Relaxed structures from a DFT study of NH3 adsorbed on fluorinated α-Al2O3(0001), with 15.3 bridging F per nm²

They can include metastable forms and reference structures, such as a clean host or a free molecule. Learned potentials proposed many of the starting structures, and made any amorphous part.

A slab (Al42F42H3NO42), relaxed in r2SCAN+rVV10 with the first 28 atoms held:
130
Lattice="12.5758 0 0 -6.2879 10.891 0 0 0 23" pbc="T T F"
F 10.91 0.639 5
F 1.387 1.123 5.001
F 3.873 1.349 5.001
F 6.419 2.195 5.001
F 9.472 2.679 5
F -0.618 2.905 5
F 1.928 3.751 5
F 4.981 4.235 5
F 7.466 4.461 5
F -2.563 5.307 5
F 0.489 5.791 5
F 2.975 6.017 5
F 5.521 6.863 5
F -4.002 7.347 5
F -1.516 7.573 5
F 1.03 8.419 5.001
F 4.082 8.903 5
F 6.568 9.129 5
F -3.462 9.975 5
F -0.409 10.459 5
F 2.077 10.684 5
Al 5.391 1.038 5.824
Al 0.899 2.593 5.824
Al 8.984 4.149 5.824
Al 4.492 5.705 5.824
Al 0.001 7.261 5.824
Al -4.49 8.817 5.824
Al 3.594 10.373 5.824
Al 2.694 0.518 6.154
Al 10.782 2.073 6.153
Al 6.289 3.631 6.152
Al 1.797 5.186 6.151
Al -2.694 6.742 6.151
Al 5.391 8.3 6.153
Al 0.899 9.854 6.152
O 4.281 0.077 7.065
O 6.779 0.557 7.066
O 9.605 0.925 7.066
O -0.211 1.631 7.07
O 2.287 2.111 7.066
O 5.114 2.48 7.066
O 7.872 3.189 7.066
O 10.37 3.669 7.064
O 0.623 4.036 7.064
O 3.382 4.743 7.065
O 5.88 5.223 7.066
O 8.706 5.592 7.065
O -1.11 6.3 7.065
O 1.389 6.78 7.065
O 4.215 7.146 7.064
O 6.974 7.856 7.066
O -3.103 8.334 7.064
O -0.276 8.703 7.065
O 2.482 9.412 7.064
O 4.982 9.892 7.07
O -4.769 10.259 7.07
Al 0.001 0 7.907
Al 8.087 1.557 7.879
Al 3.594 3.111 7.879
Al -0.896 4.667 7.877
Al 7.186 6.225 7.879
Al 2.696 7.781 7.877
Al -1.797 9.335 7.877
Al 5.393 1.037 8.424
Al 0.897 2.59 8.427
Al 8.983 4.152 8.424
Al 4.491 5.704 8.424
Al 0.001 7.261 8.424
Al -4.493 8.82 8.427
Al 3.598 10.373 8.427
O 8.364 0.113 9.243
O 11.189 0.481 9.25
O 1.111 0.962 9.25
O 3.872 1.669 9.239
O 6.698 2.038 9.243
O 9.196 2.519 9.239
O -0.624 3.233 9.233
O 2.205 3.592 9.242
O 4.705 4.073 9.243
O 7.463 4.781 9.243
O -2.288 5.155 9.24
O 0.214 5.63 9.241
O 2.969 6.332 9.24
O 5.799 6.704 9.239
O 8.298 7.187 9.242
O -1.518 7.892 9.242
O 1.306 8.261 9.242
O 3.802 8.734 9.233
O 6.567 9.449 9.25
O -3.175 9.817 9.233
O -0.679 10.296 9.24
Al 2.698 0.516 10.151
Al 10.781 2.079 10.15
Al 6.289 3.631 10.161
Al 1.795 5.184 10.16
Al -2.695 6.745 10.16
Al 5.387 8.297 10.151
Al 0.902 9.854 10.16
Al 0.001 0 10.537
Al 8.088 1.556 10.474
Al 3.593 3.11 10.474
Al -0.901 4.671 10.47
Al 7.186 6.226 10.474
Al 2.695 7.775 10.471
Al -1.791 9.337 10.471
F 7.063 0.4 11.314
F 9.603 1.249 11.312
F -0.477 1.514 11.286
F 2.569 1.952 11.312
F 5.107 2.8 11.312
F 7.599 3.023 11.312
F -1.936 3.522 11.303
F 0.612 4.355 11.31
F 3.104 4.575 11.313
F 6.16 5.069 11.312
F 8.7 5.916 11.313
F -1.385 6.138 11.311
F 1.666 6.622 11.311
F 4.208 7.453 11.303
F 6.695 7.692 11.312
F -2.822 8.185 11.31
F -0.279 9.023 11.311
F 2.212 9.243 11.31
F 5.218 9.721 11.287
F -4.737 10.549 11.287
F -2.269 10.808 11.303
N 0.012 0.021 13.701
H 0.636 0.74 14.05
H 11.674 0.215 14.094
H 6.611 10.036 14.105

A slab (Al42F42H3NO42), relaxed in r2SCAN+rVV10 with the first 28 atoms held:
130
Lattice="12.5758 0 0 -6.2879 10.891 0 0 0 23" pbc="T T F"
F 10.91 0.639 5
F 1.387 1.123 5.001
F 3.873 1.349 5.001
F 6.419 2.195 5.001
F 9.472 2.679 5
F -0.618 2.905 5
F 1.928 3.751 5
F 4.981 4.235 5
F 7.466 4.461 5
F -2.563 5.307 5
F 0.489 5.791 5
F 2.975 6.017 5
F 5.521 6.863 5
F -4.002 7.347 5
F -1.516 7.573 5
F 1.03 8.419 5.001
F 4.082 8.903 5
F 6.568 9.129 5
F -3.462 9.975 5
F -0.409 10.459 5
F 2.077 10.684 5
Al 5.391 1.038 5.824
Al 0.899 2.593 5.824
Al 8.984 4.149 5.824
Al 4.492 5.705 5.824
Al 0.001 7.261 5.824
Al -4.49 8.817 5.824
Al 3.594 10.373 5.824
Al 2.694 0.518 6.154
Al 10.782 2.073 6.153
Al 6.289 3.631 6.152
Al 1.797 5.186 6.151
Al -2.694 6.742 6.151
Al 5.391 8.3 6.153
Al 0.899 9.854 6.152
O 4.281 0.077 7.065
O 6.779 0.557 7.066
O 9.605 0.925 7.066
O -0.211 1.631 7.07
O 2.287 2.111 7.066
O 5.114 2.48 7.066
O 7.872 3.189 7.066
O 10.37 3.669 7.064
O 0.623 4.037 7.064
O 3.382 4.743 7.065
O 5.88 5.223 7.066
O 8.706 5.592 7.065
O -1.11 6.3 7.065
O 1.388 6.78 7.065
O 4.215 7.146 7.064
O 6.974 7.856 7.066
O -3.103 8.334 7.064
O -0.276 8.703 7.065
O 2.482 9.412 7.064
O 4.982 9.892 7.07
O -4.769 10.259 7.07
Al 0.001 0 7.907
Al 8.087 1.557 7.879
Al 3.594 3.111 7.879
Al -0.896 4.667 7.877
Al 7.186 6.225 7.879
Al 2.696 7.781 7.877
Al -1.797 9.335 7.878
Al 5.393 1.037 8.424
Al 0.897 2.59 8.426
Al 8.983 4.152 8.424
Al 4.491 5.704 8.424
Al 0.001 7.261 8.424
Al -4.493 8.82 8.427
Al 3.598 10.373 8.427
O 8.364 0.113 9.243
O 11.188 0.481 9.25
O 1.111 0.962 9.25
O 3.872 1.669 9.239
O 6.698 2.038 9.243
O 9.196 2.519 9.239
O -0.624 3.233 9.233
O 2.205 3.592 9.242
O 4.705 4.073 9.243
O 7.463 4.781 9.243
O -2.288 5.155 9.24
O 0.214 5.63 9.241
O 2.969 6.332 9.24
O 5.799 6.704 9.239
O 8.298 7.187 9.242
O -1.518 7.892 9.242
O 1.306 8.261 9.242
O 3.802 8.734 9.233
O 6.567 9.449 9.25
O -3.175 9.817 9.233
O -0.679 10.296 9.24
Al 10.781 2.079 10.15
Al 2.698 0.516 10.151
Al 6.289 3.631 10.161
Al 1.796 5.184 10.16
Al -2.695 6.745 10.16
Al 5.387 8.297 10.152
Al 0.902 9.854 10.16
Al 0.001 0 10.537
Al 8.088 1.556 10.474
Al 3.593 3.11 10.474
Al -0.901 4.671 10.47
Al 7.186 6.226 10.474
Al 2.695 7.775 10.471
Al -1.791 9.337 10.471
F 7.063 0.4 11.314
F 9.603 1.249 11.312
F -0.477 1.514 11.286
F 2.569 1.952 11.312
F 5.107 2.8 11.312
F 7.599 3.023 11.312
F -1.936 3.522 11.303
F 0.612 4.355 11.31
F 3.104 4.575 11.313
F 6.16 5.069 11.312
F 8.7 5.916 11.313
F -1.385 6.138 11.311
F 1.666 6.622 11.311
F 4.208 7.453 11.303
F 6.695 7.692 11.312
F -2.822 8.185 11.31
F -0.279 9.023 11.311
F 2.212 9.243 11.31
F 5.218 9.721 11.287
F -4.738 10.55 11.287
F -2.269 10.808 11.303
N -0.002 0.043 13.7
H 0.596 0.789 14.036
H 11.647 0.225 14.068
H 6.61 10.08 14.139

A slab (Al42F42H3NO42), relaxed in r2SCAN+rVV10 with the first 28 atoms held:
130
Lattice="12.5758 0 0 -6.2879 10.891 0 0 0 23" pbc="T T F"
F 10.91 0.639 5
F 1.387 1.123 5.001
F 3.873 1.349 5.001
F 6.419 2.195 5.001
F 9.472 2.679 5
F -0.618 2.905 5
F 1.928 3.751 5
F 4.981 4.235 5
F 7.466 4.461 5
F -2.563 5.307 5
F 0.489 5.791 5
F 2.975 6.017 5
F 5.521 6.863 5
F -4.002 7.347 5
F -1.516 7.573 5
F 1.03 8.419 5.001
F 4.082 8.903 5
F 6.568 9.129 5
F -3.462 9.975 5
F -0.409 10.459 5
F 2.077 10.684 5
Al 5.391 1.038 5.824
Al 0.899 2.593 5.824
Al 8.984 4.149 5.824
Al 4.492 5.705 5.824
Al 0.001 7.261 5.824
Al -4.49 8.817 5.824
Al 3.594 10.373 5.824
Al 2.696 0.521 6.154
Al 10.78 2.075 6.151
Al 6.287 3.63 6.154
Al 1.799 5.185 6.153
Al -2.694 6.742 6.151
Al 5.39 8.298 6.151
Al 0.899 9.854 6.152
O 4.279 0.076 7.066
O 6.778 0.555 7.064
O 9.605 0.924 7.065
O -0.213 1.633 7.064
O 2.287 2.113 7.07
O 5.112 2.48 7.07
O 7.874 3.188 7.065
O 10.372 3.668 7.065
O 0.623 4.036 7.066
O 3.382 4.743 7.07
O 5.88 5.223 7.066
O 8.707 5.592 7.066
O -1.11 6.3 7.066
O 1.388 6.78 7.065
O 4.216 7.148 7.064
O 6.975 7.855 7.065
O -3.103 8.335 7.066
O -0.277 8.704 7.066
O 2.483 9.412 7.065
O 4.982 9.892 7.065
O -4.768 10.258 7.065
Al 0.001 0.001 7.877
Al 8.084 1.556 7.878
Al 3.594 3.112 7.907
Al -0.896 4.668 7.879
Al 7.187 6.222 7.878
Al 2.697 7.779 7.877
Al -1.797 9.336 7.879
Al 5.388 1.041 8.427
Al 0.903 2.594 8.427
Al 8.986 4.149 8.424
Al 4.49 5.701 8.427
Al 0 7.263 8.424
Al -4.492 8.815 8.424
Al 3.594 10.373 8.424
O 8.363 0.112 9.242
O 11.187 0.481 9.242
O 1.107 0.954 9.233
O 3.872 1.67 9.25
O 6.706 2.037 9.233
O 9.202 2.517 9.24
O -0.619 3.224 9.242
O 2.206 3.593 9.25
O 4.704 4.074 9.25
O 7.465 4.781 9.239
O -2.285 5.15 9.243
O 0.213 5.63 9.239
O 2.969 6.344 9.233
O 5.798 6.704 9.242
O 8.298 7.184 9.243
O -1.519 7.893 9.243
O 1.305 8.267 9.24
O 3.807 8.742 9.242
O 6.562 9.443 9.24
O -3.184 9.816 9.239
O -0.685 10.298 9.243
Al 2.692 0.518 10.151
Al 10.783 2.074 10.16
Al 6.291 3.628 10.151
Al 1.798 5.19 10.151
Al -2.694 6.742 10.161
Al 5.388 8.296 10.16
Al 0.898 9.857 10.16
Al 8.09 1.558 10.471
Al 3.594 3.112 10.537
Al -0.895 4.668 10.474
Al 7.186 6.221 10.474
Al 2.692 7.783 10.47
Al -1.797 9.338 10.474
Al 6.288 10.887 10.471
F 7.059 0.406 11.31
F 9.602 1.243 11.311
F -0.482 1.464 11.31
F 2.523 1.941 11.287
F 5.143 2.77 11.287
F 7.612 3.029 11.303
F -1.92 3.512 11.313
F 0.62 4.36 11.312
F 3.115 4.625 11.287
F 6.162 5.064 11.312
F 8.701 5.911 11.312
F -1.384 6.135 11.312
F 1.657 6.633 11.303
F 4.205 7.466 11.31
F 6.697 7.687 11.313
F -2.823 8.181 11.312
F -0.283 9.028 11.313
F 2.208 9.25 11.311
F 5.259 9.734 11.311
F -4.775 10.565 11.303
F -2.288 10.803 11.312
N 3.591 3.112 13.704
H 3.956 2.248 14.086
H 2.657 3.225 14.08
H 4.153 3.862 14.089

A slab (Al42F42H3NO42), relaxed in r2SCAN+rVV10 with the first 28 atoms held:
130
Lattice="12.5758 0 0 -6.2879 10.891 0 0 0 23" pbc="T T F"
F 10.91 0.639 5
F 1.387 1.123 5.001
F 3.873 1.349 5.001
F 6.419 2.195 5.001
F 9.472 2.679 5
F -0.618 2.905 5
F 1.928 3.751 5
F 4.981 4.235 5
F 7.466 4.461 5
F -2.563 5.307 5
F 0.489 5.791 5
F 2.975 6.017 5
F 5.521 6.863 5
F -4.002 7.347 5
F -1.516 7.573 5
F 1.03 8.419 5.001
F 4.082 8.903 5
F 6.568 9.129 5
F -3.462 9.975 5
F -0.409 10.459 5
F 2.077 10.684 5
Al 5.391 1.038 5.824
Al 0.899 2.593 5.824
Al 8.984 4.149 5.824
Al 4.492 5.705 5.824
Al 0.001 7.261 5.824
Al -4.49 8.817 5.824
Al 3.594 10.373 5.824
Al 2.696 0.518 6.152
Al 10.78 2.075 6.151
Al 6.289 3.633 6.154
Al 1.798 5.186 6.151
Al -2.696 6.741 6.153
Al 5.392 8.297 6.153
Al 0.899 9.854 6.152
O 4.28 0.075 7.066
O 6.778 0.555 7.066
O 9.604 0.925 7.066
O -0.211 1.632 7.065
O 2.287 2.112 7.065
O 5.113 2.479 7.065
O 7.872 3.188 7.066
O 10.371 3.666 7.064
O 0.622 4.035 7.065
O 3.38 4.745 7.064
O 5.88 5.225 7.07
O 8.705 5.591 7.07
O -1.109 6.3 7.064
O 1.389 6.78 7.065
O 4.216 7.148 7.066
O 6.975 7.855 7.07
O -3.102 8.335 7.066
O -0.275 8.704 7.066
O 2.483 9.412 7.066
O 4.981 9.892 7.065
O -4.766 10.26 7.064
Al 0.002 -0.001 7.878
Al 8.084 1.557 7.879
Al 3.594 3.113 7.877
Al -0.899 4.667 7.877
Al 7.187 6.224 7.906
Al 2.697 7.78 7.879
Al -1.796 9.334 7.879
Al 5.389 1.036 8.424
Al 0.899 2.593 8.424
Al 8.981 4.153 8.427
Al 4.496 5.705 8.427
Al 0.003 7.26 8.424
Al -4.492 8.813 8.427
Al 3.593 10.375 8.424
O 8.362 0.113 9.243
O 11.186 0.487 9.24
O 1.112 0.963 9.242
O 3.868 1.664 9.24
O 6.697 2.037 9.239
O 9.196 2.519 9.242
O -0.62 3.224 9.241
O 2.205 3.593 9.242
O 4.7 4.066 9.233
O 7.465 4.781 9.25
O -2.277 5.149 9.233
O 0.22 5.629 9.24
O 2.974 6.336 9.242
O 5.799 6.704 9.25
O 8.297 7.186 9.25
O -1.517 7.893 9.239
O 1.308 8.261 9.243
O 3.806 8.742 9.239
O 6.562 9.456 9.234
O -3.185 9.816 9.242
O -0.684 10.296 9.243
Al 2.694 0.516 10.16
Al 10.779 2.078 10.16
Al 6.285 3.629 10.15
Al 1.801 5.186 10.16
Al -2.691 6.74 10.151
Al 5.392 8.302 10.152
Al 0.899 9.854 10.162
Al -0.003 0.003 10.471
Al 8.084 1.558 10.474
Al 3.593 3.107 10.47
Al -0.893 4.669 10.47
Al 7.187 6.224 10.537
Al 2.698 7.78 10.474
Al -1.797 9.333 10.474
F 7.058 0.402 11.312
F 9.598 1.249 11.313
F -0.487 1.47 11.311
F 2.564 1.954 11.311
F 5.106 2.785 11.303
F 7.593 3.024 11.312
F -1.923 3.517 11.31
F 0.62 4.355 11.311
F 3.111 4.576 11.31
F 6.116 5.053 11.286
F 8.736 5.881 11.287
F -1.371 6.14 11.303
F 1.673 6.623 11.313
F 4.213 7.471 11.312
F 6.708 7.735 11.288
F -2.821 8.175 11.312
F -0.282 9.023 11.312
F 2.209 9.246 11.312
F 5.25 9.745 11.303
F -4.778 10.578 11.31
F -2.286 10.799 11.313
N 7.184 6.182 13.704
H 7.532 5.287 14.026
H 6.253 6.288 14.089
H 7.762 6.892 14.137
